Relaxed surfaces of NiPd2Se (Cmcm)

Miller indices refer to the conventional cell with roughly a = 7.6 Å, b = 5.4 Å, c = 5.8 Å. A slab's termination, or an adsorbate's site, needn't be the most stable one. Unless it was free, the lattice is the bulk crystal's, which may come from another functional.

A (001) slab (12 Ni, 24 Pd and 12 Se atoms), relaxed in r2SCAN with the first 18 atoms held:
48
Lattice="5.5051 0 0 0 7.7665 0 0 0 31.0762" pbc="T T F"
Ni 0 0 12.739
Ni 2.753 3.883 12.739
Se 3.753 0 14.138
Pd 1.753 1.516 14.138
Pd 4.506 2.367 14.138
Se 1 3.883 14.138
Pd 4.506 5.399 14.138
Pd 1.753 6.251 14.138
Ni 0 0 15.538
Ni 2.753 3.883 15.538
Se 1.752 0 16.938
Pd 3.752 1.516 16.938
Pd 0.999 2.367 16.938
Se 4.505 3.883 16.938
Pd 0.999 5.399 16.938
Pd 3.752 6.251 16.938
Ni 0 0 18.337
Ni 2.753 3.883 18.337
Se 2.409 3.883 7.733
Se 5.094 0 7.838
Pd 3.537 1.796 8.692
Pd 0.723 2.385 8.741
Pd 0.723 5.382 8.741
Pd 3.537 5.971 8.692
Ni 1.735 0 8.817
Ni 2.488 3.883 10.025
Ni 5.052 0 10.108
Se 1.62 0 11.113
Se 4.391 3.883 11.175
Pd 0.834 2.375 11.509
Pd 0.834 5.392 11.509
Pd 3.553 1.512 11.554
Pd 3.553 6.255 11.554
Pd 4.705 2.372 19.523
Pd 4.705 5.395 19.523
Pd 1.918 1.509 19.568
Pd 1.918 6.258 19.568
Se 3.866 0 19.901
Se 1.133 3.883 19.963
Ni 3.206 3.883 20.968
Ni 0.265 0 21.051
Pd 2.03 1.498 22.335
Ni 1.018 3.883 22.26
Pd 2.03 6.268 22.335
Pd 4.721 2.087 22.384
Pd 4.721 5.679 22.384
Se 3.164 3.883 23.238
Se 0.344 0 23.343

A (001) slab (6 Ni, 12 Pd and 6 Se atoms), relaxed in r2SCAN with the first 8 atoms held:
24
Lattice="4.7598 0 0 -1.5763 4.4912 0 0 0 29.6765" pbc="T T F"
Se 1.013 1.43 12.739
Pd 3.406 2.184 12.739
Pd 0.933 3.938 12.739
Ni 0 0 14.138
Pd 2.251 0.554 15.538
Pd -0.223 2.307 15.538
Se 2.17 3.062 15.538
Ni 0 0 16.938
Se 0.898 1.267 6.793
Pd 3.192 1.942 7.49
Pd 0.775 3.655 7.49
Ni 0.022 0.031 8.473
Se 2.175 3.069 9.863
Pd 2.226 0.545 10.009
Pd -0.223 2.281 10.009
Ni 3.169 4.471 11.34
Se 1.048 1.478 18.252
Pd 3.42 2.226 18.441
Pd 0.968 3.964 18.441
Ni 0.043 0.061 19.678
Ni 1.528 2.156 20.379
Pd 2.877 0.046 21.312
Pd -0.909 2.73 21.312
Se 0.504 0.711 21.883
